Relaxed structures from a DFT study of one CO2 molecule in organosilicate glass (SiCOH) with two methyl groups to three Si (modelled as Si27C18O45H54)

They can include metastable forms, forms that only their symmetry keeps from distorting, and reference structures, such as a clean host or a free molecule. Many lattices were held, and may come from another functional. Learned potentials proposed many of the starting structures, and made any amorphous part.

A cell of the film with one added CO2 (19 C, 54 H, 47 O and 27 Si atoms), relaxed in r2SCAN+rVV10:
147
Lattice="12.0142 -0.9735 0.2358 -0.9962 12.2226 0.3549 0.2379 0.334 12.0871" pbc="T T T"
O 0.543 6.295 0.349
H 1.228 8.995 0.369
Si 1.991 5.604 0.543
H 3.569 1.809 0.624
H 6.303 3.068 0.667
O 4.233 8.736 0.93
H 8.027 2.846 0.999
Si 11.192 5.51 1.442
H 10.118 9.673 1.456
H 9.33 11.244 1.648
O 7.894 5.98 1.738
O 10.785 4.082 2.115
O 2.3 5.404 2.113
H -0.492 8.753 2.137
C 9.845 10.444 2.184
H 11.437 1.03 2.306
H 9.706 1.33 2.47
O 5.775 7.297 2.516
Si 4.667 8.47 2.451
H 10.764 10.869 2.596
C 11.379 6.769 2.767
Si 7.305 6.955 2.874
C 10.669 1.412 2.986
O 8.169 8.309 2.992
H 1.573 9.752 2.965
O 5.249 9.845 3.067
H 0.213 7.506 3.184
H 3.359 2.77 3.344
H 7.227 3.703 3.349
O 3.408 7.99 3.345
Si 11.015 3.158 3.442
H 10.487 6.775 3.402
Si 8.793 9.719 3.509
H 0.643 11.178 3.46
H 7.561 1.975 3.575
Si 2.054 4.856 3.623
O 0.534 4.303 3.73
C 1.467 10.516 3.739
H 2.388 11.11 3.746
H 5.788 0.246 3.916
H 10.636 0.764 3.868
H 4.326 4.133 3.932
O 7.563 10.705 3.944
C 3.358 3.626 4.025
H 1.093 2.009 4.086
C 7.314 2.907 4.094
O 7.371 6.134 4.254
Si 6.031 10.369 4.399
H 0.64 0.348 4.501
H 6.337 2.77 4.569
O 10.025 3.652 4.63
O 2.197 6.104 4.669
H 2.287 0.912 4.815
C 1.236 1.212 4.815
Si 3.083 7.436 4.835
O 9.681 9.438 4.841
H 3.265 3.263 5.052
C 5.147 11.824 5.082
Si 8.604 3.303 5.348
H 6.766 0.203 5.393
Si 1.176 9.732 5.383
O -0.276 9.003 5.457
O 6.106 9.145 5.485
O 4.444 7.122 5.663
O 2.281 8.569 5.652
H 4.272 11.489 5.653
Si 7.97 6.156 5.757
O 9.362 6.969 5.784
Si 10.177 8.355 5.932
O 8.199 4.633 6.222
O 8.742 2.055 6.359
Si 5.639 7.917 6.426
H 7.951 11.109 6.441
Si 0.649 1.687 6.489
O 1.299 10.824 6.569
O 11.065 0.939 6.666
O 6.875 6.898 6.689
O 1.354 3.051 7.046
H 5.885 3.914 7.023
H 4.515 5.023 6.968
Si 9.547 0.953 7.237
H 1.153 6.154 7.295
O 9.979 8.983 7.402
O 0.967 0.476 7.534
H 4.283 3.366 7.542
C 4.974 4.217 7.545
C 7.822 11.497 7.456
H 6.761 11.453 7.713
O 6.274 1.361 7.865
H 2.777 5.784 7.877
O 5.169 8.427 7.885
H 3.961 0.307 7.98
C 1.715 5.702 8.118
H 8.367 10.817 8.118
Si 0.89 11.367 8.052
H 11.164 6.338 8.325
Si 1.163 3.968 8.386
O 9.525 1.402 8.805
O 0.009 10.239 8.826
Si 10.532 8.623 8.903
C 2.438 11.785 8.942
C 6.28 1.127 9.009
O 11.605 3.02 9.024
H 1.523 6.292 9.023
H 9.582 6.369 9.105
C 10.589 6.803 9.134
H 3.095 10.92 9.076
Si 5.41 4.714 9.269
Si 5.592 7.924 9.379
O 5.502 6.323 9.453
O 1.992 3.228 9.585
O 6.827 4.009 9.657
O 7.095 8.424 9.69
Si 10.344 2.386 9.817
O 9.538 9.382 9.941
H 2.226 12.23 9.917
O 6.268 0.869 10.149
H 11.048 6.511 10.083
O 9.364 3.603 10.239
O 4.333 4.176 10.359
O 4.569 8.619 10.419
H 7.468 11.493 10.613
Si 8.134 9.138 10.722
H 1.511 9.232 10.69
Si 7.936 4.061 10.842
Si 2.96 3.487 10.861
H 11.491 0.583 11.042
H 3.94 1.244 11.202
C 10.893 1.461 11.312
O 8.051 5.628 11.269
C 7.473 10.715 11.382
H 2.344 10.553 11.531
C 2.099 9.487 11.576
Si 3.634 8.495 11.739
C 3.296 1.921 11.767
H 6.452 10.591 11.758
H 10.028 1.122 11.892
O 2.221 4.514 11.885
H 2.363 1.398 12.006
H 11.498 2.111 11.954
O 3.341 6.912 11.985
O 8.438 8.122 11.961
H 7.389 1.992 12.094
H 8.096 11.069 12.208
C 7.487 3.057 12.322
Si 8.741 6.589 12.347
O 10.325 6.296 12.431

A cell of the film with one added CO2 (19 C, 54 H, 47 O and 27 Si atoms), relaxed in r2SCAN+rVV10:
147
Lattice="12.0142 -0.9735 0.2358 -0.9962 12.2226 0.3549 0.2379 0.334 12.0871" pbc="T T T"
H 6.209 2.62 0.269
H 1.199 9.027 0.335
C 5.28 -0.208 0.397
O 0.596 6.318 0.436
H 3.292 1.724 0.593
Si 2.048 5.629 0.589
H 7.893 2.456 0.795
O 4.194 8.906 0.99
H 9.973 9.722 1.423
O 5.243 0.123 1.517
Si 11.218 5.501 1.49
H 9.149 11.276 1.614
O 7.984 6.015 1.842
O 2.334 5.265 2.13
H -0.536 8.793 2.082
C 9.72 10.509 2.142
O 10.851 4.092 2.216
H 11.42 1.044 2.329
O 5.79 7.34 2.406
H 9.699 1.377 2.525
Si 4.67 8.504 2.474
H 10.648 10.97 2.491
C 11.34 6.825 2.755
Si 7.287 7.003 2.901
H 1.591 9.731 2.934
C 10.669 1.419 3.032
O 8.118 8.371 3.059
H 0.166 7.602 3.194
O 5.251 9.833 3.178
H 7.372 3.654 3.34
O 3.428 7.95 3.344
H 3.423 2.712 3.404
H 10.438 6.843 3.373
H 0.64 11.15 3.404
Si 11.059 3.146 3.527
Si 8.756 9.788 3.533
H 7.639 1.927 3.664
Si 2.102 4.788 3.666
C 1.465 10.498 3.703
H 2.38 11.101 3.72
O 0.582 4.248 3.81
H 10.63 0.745 3.892
H 5.761 0.267 4.032
H 1.08 1.964 4.037
H 4.375 4.081 3.997
O 7.54 10.762 4.036
C 7.399 2.891 4.126
C 3.41 3.568 4.085
O 7.247 6.204 4.297
H 0.617 0.317 4.498
Si 6.018 10.394 4.501
H 6.395 2.809 4.554
O 10.087 3.636 4.733
O 2.249 6.066 4.673
H 2.267 0.881 4.794
C 1.218 1.187 4.788
Si 3.095 7.422 4.843
O 9.72 9.508 4.811
H 3.312 3.205 5.111
C 5.105 11.829 5.188
Si 1.158 9.721 5.347
Si 8.641 3.324 5.418
O -0.296 8.995 5.425
H 6.709 0.19 5.528
O 2.256 8.552 5.625
O 6.121 9.181 5.595
O 9.304 7.041 5.73
O 4.45 7.156 5.696
H 4.222 11.47 5.732
Si 7.928 6.201 5.768
Si 10.166 8.396 5.896
O 8.202 4.685 6.217
Si 0.651 1.702 6.458
O 8.742 2.126 6.499
Si 5.63 7.937 6.498
O 1.268 10.819 6.527
H 7.812 11.17 6.609
O 11.056 0.916 6.667
H 4.934 4.902 6.818
O 6.861 6.91 6.76
O 1.336 3.098 6.961
H 1.207 6.247 7.144
H 5.734 3.38 7.221
Si 9.576 1.003 7.333
O 9.98 9.021 7.369
O 1.039 0.527 7.521
H 4.003 3.575 7.529
C 4.967 4.09 7.549
H 2.857 5.807 7.595
C 7.759 11.587 7.618
H 4.078 0.209 7.914
C 1.815 5.777 7.923
H 6.71 11.623 7.933
O 5.146 8.419 7.961
Si 0.913 11.382 8.019
Si 1.212 4.075 8.265
H 11.228 6.358 8.282
H 8.293 10.892 8.273
H 1.724 6.383 8.833
O -0.004 10.29 8.809
O 9.682 1.46 8.891
Si 10.537 8.638 8.863
C 2.505 11.716 8.867
O 11.671 3.198 8.95
H 9.625 6.368 9.016
H 3.11 10.811 8.985
C 10.624 6.816 9.074
Si 5.414 4.651 9.253
Si 5.555 7.855 9.437
O 2.053 3.361 9.466
O 6.924 4.136 9.543
O 5.314 6.263 9.468
O 7.098 8.229 9.745
Si 10.469 2.543 9.817
O 9.503 9.336 9.905
H 2.356 12.163 9.852
H 11.059 6.525 10.035
O 9.451 3.744 10.2
O 4.457 3.962 10.383
O 4.613 8.619 10.505
H 6.95 11.172 10.574
Si 8.134 9.026 10.72
H 1.524 9.127 10.672
Si 2.956 3.514 10.802
Si 7.971 4.05 10.773
H 11.719 0.849 11.082
H 3.375 1.112 11.183
C 11.096 1.712 11.338
O 7.986 5.53 11.442
H 2.276 10.547 11.41
C 7.431 10.592 11.367
C 2.081 9.481 11.545
H 7.516 1.777 11.558
O 4.55 12.037 11.713
C 2.956 1.941 11.755
O 2.301 4.645 11.764
Si 3.649 8.565 11.805
H 8.226 11.21 11.796
H 11.689 2.407 11.943
H 10.261 1.359 11.953
H 1.93 1.677 12.033
C 7.469 2.776 12.008
O 8.52 8.051 11.97
H 6.683 10.389 12.139
O 3.408 6.998 12.162
O 10.349 6.176 12.44
Si 8.774 6.525 12.415

A cell of the film with one added CO2 (19 C, 54 H, 47 O and 27 Si atoms), relaxed in r2SCAN+rVV10:
147
Lattice="12.0142 -0.9735 0.2358 -0.9962 12.2226 0.3549 0.2379 0.334 12.0871" pbc="T T T"
O 0.56 6.167 0.333
H 1.196 8.969 0.449
H 3.386 1.644 0.574
H 7.706 2.414 0.596
Si 2.05 5.583 0.566
O 5.369 -0.286 0.747
O 4.224 8.802 0.982
C 6.452 -0.13 1.155
Si 11.225 5.443 1.439
H 10.011 9.719 1.401
O 7.533 0.047 1.565
H 9.196 11.272 1.644
O 7.996 5.991 1.846
H -0.484 8.747 2
O 2.313 5.405 2.146
C 9.774 10.49 2.142
O 10.814 4.068 2.207
H 11.465 1.032 2.382
C -0.582 7.754 2.449
O 5.818 7.316 2.451
Si 4.713 8.493 2.477
H 10.71 10.939 2.484
H 9.737 1.33 2.563
Si 7.322 6.981 2.919
H 1.585 9.736 2.992
C 10.703 1.406 3.073
H 0.298 7.571 3.076
O 8.17 8.341 3.054
O 5.342 9.852 3.098
H 3.38 2.781 3.34
H 7.381 3.672 3.335
H 10.566 6.795 3.355
O 3.488 8.013 3.41
Si 11.054 3.15 3.533
Si 8.831 9.746 3.535
H 0.588 11.119 3.473
H 7.658 1.945 3.64
Si 2.092 4.862 3.661
O 0.578 4.305 3.802
C 1.439 10.497 3.763
H 2.332 11.132 3.771
H 10.675 0.748 3.947
H 4.369 4.125 3.934
H 5.801 0.25 3.972
C 3.398 3.626 4.035
H 1.113 2.008 4.107
C 7.402 2.9 4.111
O 7.632 10.71 4.086
O 7.281 6.19 4.318
H 0.651 0.351 4.529
H 6.394 2.807 4.529
Si 6.085 10.375 4.46
O 10.081 3.64 4.739
O 2.249 6.118 4.694
C 1.243 1.218 4.844
O 9.82 9.441 4.787
H 2.293 0.916 4.861
Si 3.127 7.45 4.889
H 3.316 3.246 5.056
C 5.165 11.819 5.128
H 6.773 0.201 5.448
Si 8.634 3.32 5.418
Si 1.174 9.714 5.412
O -0.252 8.931 5.501
O 6.117 9.147 5.53
O 4.464 7.128 5.75
O 2.316 8.589 5.689
H 4.292 11.464 5.689
Si 7.947 6.188 5.795
O 9.338 7.003 5.757
Si 10.207 8.353 5.917
O 8.193 4.666 6.24
Si 0.651 1.71 6.512
O 8.729 2.105 6.481
Si 5.653 7.945 6.498
O 1.249 10.822 6.586
H 7.841 11.159 6.607
O 11.058 0.931 6.7
H 4.914 4.904 6.71
O 6.889 6.927 6.777
O 1.34 3.098 7.03
H 5.66 3.372 7.178
H 1.16 6.229 7.203
Si 9.565 1.001 7.337
O 9.974 9.016 7.367
H 3.934 3.639 7.463
C 4.916 4.121 7.472
O 1.013 0.525 7.573
C 7.763 11.578 7.614
H 2.818 5.83 7.659
O 5.189 8.521 7.934
H 6.707 11.61 7.904
C 1.777 5.779 7.988
H 4.036 0.206 8.058
Si 0.878 11.376 8.077
Si 1.203 4.069 8.338
H 11.167 6.356 8.305
H 8.284 10.887 8.283
O 9.637 1.471 8.894
H 1.674 6.394 8.89
Si 10.489 8.639 8.879
O -0.053 10.284 8.852
O 11.66 3.168 9.018
H 9.554 6.381 9.014
C 2.451 11.689 8.968
C 10.557 6.817 9.089
H 3.052 10.779 9.066
Si 5.38 4.732 9.152
O 6.932 4.323 9.396
O 5.197 6.335 9.368
Si 5.501 7.912 9.416
O 2.049 3.364 9.54
Si 10.41 2.55 9.839
O 7.041 8.214 9.801
O 9.439 9.349 9.897
H 2.262 12.093 9.964
H 10.976 6.517 10.055
O 9.405 3.783 10.152
O 4.491 4.011 10.313
O 4.531 8.671 10.464
H 7.073 11.246 10.577
Si 7.914 4.132 10.667
Si 8.093 9.024 10.745
Si 3.045 3.47 10.813
H 1.48 9.269 10.767
H 3.899 1.178 11.119
H 11.589 0.862 11.174
H 7.287 1.861 11.288
C 10.952 1.726 11.395
O 7.956 5.565 11.428
C 7.361 10.576 11.393
H 2.248 1.344 11.748
C 3.218 1.844 11.653
C 2.061 9.51 11.662
H 2.277 10.582 11.658
C 7.295 2.828 11.805
Si 3.616 8.548 11.799
O 2.422 4.51 11.897
H 10.088 1.373 11.969
H 11.516 2.422 12.027
O 8.524 8.061 11.99
H 6.469 10.345 11.986
H 8.078 11.105 12.027
H 6.277 3.048 12.14
O 3.357 6.964 12.055
O 10.337 6.155 12.419
Si 8.767 6.524 12.415

A cell of the film with one added CO2 (19 C, 54 H, 47 O and 27 Si atoms), relaxed in r2SCAN+rVV10:
147
Lattice="12.0142 -0.9735 0.2358 -0.9962 12.2226 0.3549 0.2379 0.334 12.0871" pbc="T T T"
H 7.644 1.974 0.437
O 10.008 5.786 0.405
O 0.275 5.566 0.488
Si 1.889 5.566 0.548
H 1.613 9.915 0.496
H 3.488 1.849 0.655
C 5.202 4.839 0.915
O 4.271 8.66 0.951
H 0.113 8.579 1.4
O 5.325 3.866 1.55
Si 11.11 5.381 1.521
H 9.2 11.11 1.574
H 10.274 9.706 1.664
O 7.844 5.951 1.873
O 2.381 5.33 2.076
C -0.27 7.86 2.13
H 11.27 1.232 2.315
C 9.792 10.493 2.253
Si 4.651 8.477 2.494
H 9.55 1.541 2.553
O 10.454 4.353 2.592
O 5.766 7.324 2.657
H 10.572 11.129 2.679
H 0.535 7.619 2.833
H 10.946 7.37 2.94
C 10.525 1.552 3.05
Si 7.295 6.962 2.99
H 1.591 9.803 2.996
O 8.177 8.309 3.063
O 5.2 9.879 3.085
H 3.312 2.717 3.394
O 3.368 8.02 3.362
H 7.561 3.623 3.459
H 0.646 11.215 3.491
Si 2.052 4.835 3.6
Si 8.753 9.746 3.572
Si 10.924 3.236 3.683
O 0.514 4.334 3.685
C 1.466 10.552 3.78
H 2.385 11.147 3.819
H 10.499 0.815 3.859
H 7.678 1.905 3.887
H 5.806 0.334 3.955
O 7.507 10.713 4.001
H 0.965 1.981 4.053
C 3.29 3.569 4.079
H 4.281 4.037 4.055
C 7.471 2.904 4.281
O 7.337 6.141 4.369
Si 5.966 10.397 4.432
H 0.483 0.333 4.495
H 6.43 2.916 4.622
O 2.185 6.098 4.627
H 2.145 0.874 4.781
C 1.099 1.19 4.791
Si 3.048 7.436 4.842
O 9.643 9.487 4.905
H 3.108 3.209 5.095
O 10.143 3.542 5.074
C 5.093 11.863 5.108
O -0.32 8.976 5.375
Si 1.128 9.719 5.39
H 6.696 0.186 5.481
O 6.008 9.187 5.531
H 4.176 11.536 5.615
Si 8.632 3.319 5.652
O 4.406 7.117 5.674
O 2.231 8.553 5.667
Si 7.928 6.201 5.87
O 9.314 7.016 5.86
Si 10.164 8.378 5.958
O 8.173 4.705 6.394
Si 0.555 1.688 6.472
Si 5.556 7.949 6.468
H 5.185 4.735 6.618
O 1.173 10.767 6.617
H 7.766 11.21 6.636
O 10.973 0.982 6.678
O 8.628 2.142 6.766
O 6.818 6.97 6.765
O 1.344 3.018 7.002
H 5.711 3.141 7.182
H 1.222 6.155 7.166
H 4.023 3.631 7.368
C 5.056 3.99 7.408
O 10.05 9.011 7.432
O 0.843 0.473 7.516
Si 9.543 0.981 7.453
H 2.892 5.713 7.53
C 7.739 11.561 7.672
H 3.853 0.426 7.817
C 1.871 5.695 7.918
O 5.038 8.448 7.915
H 6.697 11.573 8.009
Si 0.803 11.398 8.075
Si 1.273 4.002 8.306
H 8.29 10.826 8.267
H 11.354 6.369 8.366
H 1.839 6.317 8.821
C 2.387 11.919 8.844
Si 10.526 8.604 8.946
O 9.77 1.343 9.024
O 11.744 3.12 9.024
H 9.707 6.292 8.989
O -0.048 10.318 8.96
H 3.083 11.086 8.981
Si 5.502 4.621 9.083
C 10.679 6.783 9.123
O 5.225 6.212 9.279
H 3.218 0.191 9.448
O 7.058 4.263 9.37
Si 5.407 7.809 9.376
O 2.15 3.305 9.498
O 6.934 8.207 9.725
Si 10.543 2.482 9.9
O 9.398 9.221 9.939
H 11.06 6.489 10.106
O 9.511 3.698 10.197
O 4.636 3.846 10.232
O 4.396 8.453 10.454
H 7.045 11.152 10.604
Si 7.975 3.908 10.659
Si 8.009 8.913 10.724
Si 3.147 3.485 10.765
H 1.607 9.946 10.851
H 7.567 1.514 10.97
H 11.823 0.873 11.231
H 3.794 1.169 11.301
C 7.352 10.483 11.415
H 2.928 10.991 11.408
C 11.166 1.721 11.455
C 7.37 2.416 11.561
O 7.924 5.228 11.607
C 2.363 10.083 11.629
O 2.643 4.714 11.695
C 3.223 1.96 11.794
H 6.297 2.465 11.756
Si 3.506 8.66 11.794
O 8.343 7.851 11.907
H 2.225 1.572 12.021
H 11.727 2.456 12.043
H 8.124 11.003 11.99
H 10.336 1.354 12.068
O 2.662 7.319 12.111
H 6.49 10.309 12.066
O 5.304 6.143 12.366
Si 8.655 6.373 12.451

A cell of the film with one added CO2 (19 C, 54 H, 47 O and 27 Si atoms), relaxed in r2SCAN+rVV10:
147
Lattice="12.0142 -0.9735 0.2358 -0.9962 12.2226 0.3549 0.2379 0.334 12.0871" pbc="T T T"
H 6.048 2.743 0.327
Si 1.965 5.655 0.536
H 1.302 9.057 0.504
H 3.473 1.645 0.612
H 7.735 2.468 0.796
O 4.307 8.705 0.962
H 10.057 9.595 1.316
Si 11.162 5.436 1.354
H 9.438 11.204 1.711
O 7.922 5.9 1.823
H -0.578 8.744 1.892
O 10.797 4.062 2.149
O 2.14 5.694 2.138
C 9.939 10.326 2.124
H 11.573 0.994 2.398
H 9.842 1.341 2.393
H 10.936 10.64 2.447
Si 4.76 8.48 2.486
C 11.375 6.782 2.592
O 5.817 7.26 2.564
Si 7.339 6.896 2.941
C 10.753 1.397 3
H 0.261 7.598 2.959
O 8.251 8.219 3.031
H 1.237 9.678 3.026
O 5.443 9.831 3.06
H 3.49 3.226 3.213
H 7.344 3.689 3.299
H 10.525 6.782 3.281
O 3.499 8.109 3.426
O 4.122 1.002 3.458
Si 11.045 3.15 3.479
Si 8.959 9.602 3.504
H 7.533 1.948 3.576
Si 1.992 5.101 3.643
H 0.561 11.216 3.59
H 2.305 10.929 3.651
O 0.545 4.39 3.79
C 1.325 10.461 3.783
H 10.612 0.756 3.874
H 4.33 4.6 3.944
H 6.262 0.21 4.049
C 3.41 4.002 3.975
O 7.773 10.611 3.996
C 7.331 2.908 4.064
H 1.257 2.119 4.198
O 7.366 6.092 4.329
Si 6.243 10.257 4.42
H 0.327 0.638 4.479
H 6.325 2.871 4.494
C 4.2 1.218 4.605
O 10.027 3.568 4.672
O 2.08 6.341 4.702
O 9.888 9.297 4.802
H 2.015 0.662 4.897
C 1.122 1.278 4.878
Si 3.114 7.562 4.905
H 3.331 3.56 4.971
C 5.441 11.695 5.187
Si 8.591 3.239 5.369
O 6.264 8.988 5.452
Si 1.162 9.741 5.469
H 7.036 -0.061 5.614
O -0.203 8.859 5.632
H 4.484 11.385 5.622
O 4.446 7.114 5.721
O 4.277 1.429 5.751
Si 7.979 6.086 5.826
O 9.371 6.901 5.845
O 2.412 8.736 5.752
Si 10.239 8.255 5.986
O 8.208 4.558 6.262
O 8.652 1.975 6.376
Si 5.691 7.861 6.461
Si 0.616 1.761 6.577
O 1.208 10.902 6.592
H 7.992 11.031 6.702
O 11.035 1.037 6.774
O 6.871 6.792 6.777
H 4.588 4.982 6.864
O 1.346 3.112 7.132
H 5.704 3.632 7.084
Si 9.519 0.991 7.341
H 1.161 6.231 7.276
O 9.961 8.949 7.416
C 4.858 4.162 7.532
O 0.943 0.541 7.61
H 4.013 3.467 7.569
C 7.874 11.498 7.683
H 2.785 5.845 7.85
O 5.233 8.477 7.883
H 6.823 11.432 7.983
H 3.98 0.297 8.114
C 1.724 5.793 8.107
Si 0.849 11.416 8.101
H 11.168 6.327 8.332
Si 1.148 4.079 8.439
H 8.465 10.903 8.385
O 9.496 1.531 8.874
Si 10.512 8.607 8.928
O -0.037 10.278 8.86
H 1.557 6.416 8.994
C 2.41 11.752 9
O 11.585 3.156 9.056
H 9.6 6.346 9.137
C 10.604 6.788 9.15
H 3.03 10.853 9.08
Si 5.358 4.719 9.219
O 5.335 6.335 9.405
Si 5.554 7.924 9.388
O 6.844 4.124 9.501
O 1.949 3.391 9.684
O 7.075 8.315 9.757
Si 10.335 2.515 9.864
O 9.497 9.322 9.978
H 2.2 12.121 10.005
H 11.078 6.496 10.091
O 9.35 3.728 10.29
O 4.388 4.124 10.384
O 4.553 8.669 10.422
H 7.281 11.36 10.636
Si 7.841 4.047 10.775
Si 8.107 9.054 10.775
H 1.525 9.387 10.82
Si 2.995 3.502 10.919
H 11.54 0.735 11.057
H 3.958 1.252 11.109
C 10.91 1.584 11.346
O 7.845 5.551 11.398
C 7.437 10.63 11.437
H 7.231 1.809 11.613
C 3.271 1.86 11.704
C 2.145 9.586 11.7
H 2.407 10.648 11.706
H 2.331 1.308 11.815
Si 3.654 8.544 11.769
H 10.056 1.198 11.913
H 6.484 10.465 11.95
H 11.49 2.237 12.008
C 7.281 2.82 12.034
O 3.291 6.969 11.951
O 8.424 8.039 12.014
O 2.386 4.494 12.064
H 8.138 11.067 12.155
O 0.709 6.516 12.282
O 10.241 6.128 12.366
Si 8.671 6.49 12.393

A cell of the film with one added CO2 (19 C, 54 H, 47 O and 27 Si atoms), relaxed in r2SCAN+rVV10:
147
Lattice="12.0142 -0.9735 0.2358 -0.9962 12.2226 0.3549 0.2379 0.334 12.0871" pbc="T T T"
O 0.55 6.136 0.302
H 3.71 1.728 0.534
Si 2.044 5.556 0.52
H 1.17 8.841 0.455
H 7.696 2.415 0.648
O 4.217 8.747 0.879
H 10.05 9.638 1.273
Si 11.223 5.448 1.409
H 9.423 11.264 1.578
O 7.958 5.953 1.768
H -0.463 8.747 1.988
C 9.894 10.398 2.047
O 2.34 5.425 2.1
O 10.78 4.081 2.175
H 11.512 1.026 2.345
O 5.803 7.302 2.399
C -0.552 7.749 2.429
Si 4.699 8.481 2.386
H 10.873 10.719 2.415
H 9.78 1.336 2.47
Si 7.313 6.961 2.84
C 10.731 1.405 3.011
H 0.34 7.561 3.037
O 8.193 8.305 2.956
H 1.606 9.803 3.029
O 5.331 9.848 2.971
H 3.368 2.773 3.293
H 7.384 3.731 3.266
H 10.607 6.782 3.35
O 3.464 8.038 3.331
Si 8.861 9.715 3.409
H 7.66 2.001 3.54
Si 11.057 3.153 3.488
H 0.678 11.229 3.521
Si 2.106 4.874 3.612
O 0.58 4.342 3.746
H 5.914 0.294 3.772
C 1.5 10.568 3.803
O 7.65 10.724 3.84
H 2.421 11.161 3.808
H 10.671 0.749 3.884
H 4.365 4.102 3.912
C 7.396 2.945 4.027
C 3.385 3.615 3.992
H 1.119 2.026 4.075
O 7.29 6.181 4.245
Si 6.119 10.391 4.291
H 0.608 0.368 4.427
H 6.381 2.838 4.425
C 6.242 -0.362 4.583
O 10.081 3.607 4.706
O 2.288 6.122 4.652
O 9.772 9.455 4.73
H 2.25 0.893 4.844
C 1.206 1.21 4.792
Si 3.14 7.476 4.821
H 3.284 3.225 5.008
H 6.869 0.223 5.261
Si 8.614 3.328 5.357
O 6.177 9.202 5.417
Si 1.215 9.765 5.439
O -0.248 9.051 5.509
H 4.354 11.536 5.483
O 9.389 6.982 5.635
O 4.51 7.194 5.645
O 2.311 8.581 5.646
Si 7.975 6.204 5.711
Si 10.184 8.374 5.857
O 8.198 4.684 6.182
O 4.423 1.271 6.44
Si 0.561 1.658 6.448
O 8.638 2.104 6.417
Si 5.704 8.006 6.395
H 7.89 11.141 6.438
O 10.993 1.014 6.581
O 6.941 6.989 6.684
O 1.374 10.82 6.664
H 4.695 5.151 6.763
H 5.781 3.78 6.939
O 1.336 2.951 7.076
Si 9.502 0.989 7.234
H 1.121 6.07 7.218
C 5.215 1.215 7.298
O 9.846 8.973 7.314
O 0.744 0.376 7.443
H 4.06 3.63 7.375
C 4.93 4.293 7.398
C 7.774 11.537 7.451
H 2.771 5.741 7.747
H 6.716 11.507 7.729
O 5.221 8.557 7.836
C 1.721 5.651 8.033
H 8.319 10.858 8.113
Si 0.743 11.342 8.079
O 6 1.16 8.162
H 10.952 6.271 8.216
Si 1.181 3.927 8.379
H 3.303 0.701 8.711
O -0.124 10.134 8.743
O 9.572 1.39 8.808
Si 10.381 8.571 8.813
H 1.554 6.27 8.923
H 9.348 6.352 8.945
C 10.369 6.746 9.013
O 11.637 3.017 9.05
Si 5.391 4.782 9.118
O 5.279 6.386 9.337
Si 5.491 7.976 9.339
H 2.93 11.257 9.281
C 2.034 11.884 9.264
O 6.901 4.259 9.398
O 2.038 3.223 9.579
Si 10.346 2.409 9.812
O 6.997 8.342 9.773
O 9.422 9.351 9.869
H 10.791 6.42 9.968
O 9.36 3.649 10.152
O 4.437 4.096 10.242
O 4.441 8.687 10.347
H 1.59 11.874 10.262
H 7.237 11.367 10.618
Si 7.888 4.071 10.669
Si 8.078 9.076 10.739
Si 3.071 3.444 10.812
H 1.405 9.265 10.773
H 11.472 0.663 11.122
H 4.056 1.196 11.082
O 8.004 5.546 11.341
C 10.846 1.532 11.352
H 7.09 1.87 11.442
C 7.417 10.644 11.422
C 3.425 1.86 11.68
Si 3.579 8.506 11.712
C 2.007 9.449 11.668
H 2.218 10.519 11.738
H 9.967 1.184 11.904
H 2.498 1.328 11.92
C 7.238 2.857 11.895
O 2.398 4.454 11.896
O 3.339 6.913 11.945
O 8.483 8.055 11.946
H 11.413 2.206 12.004
H 6.475 10.473 11.953
H 8.127 11.094 12.121
H 6.277 3.194 12.297
O 10.345 6.201 12.394
Si 8.763 6.52 12.353
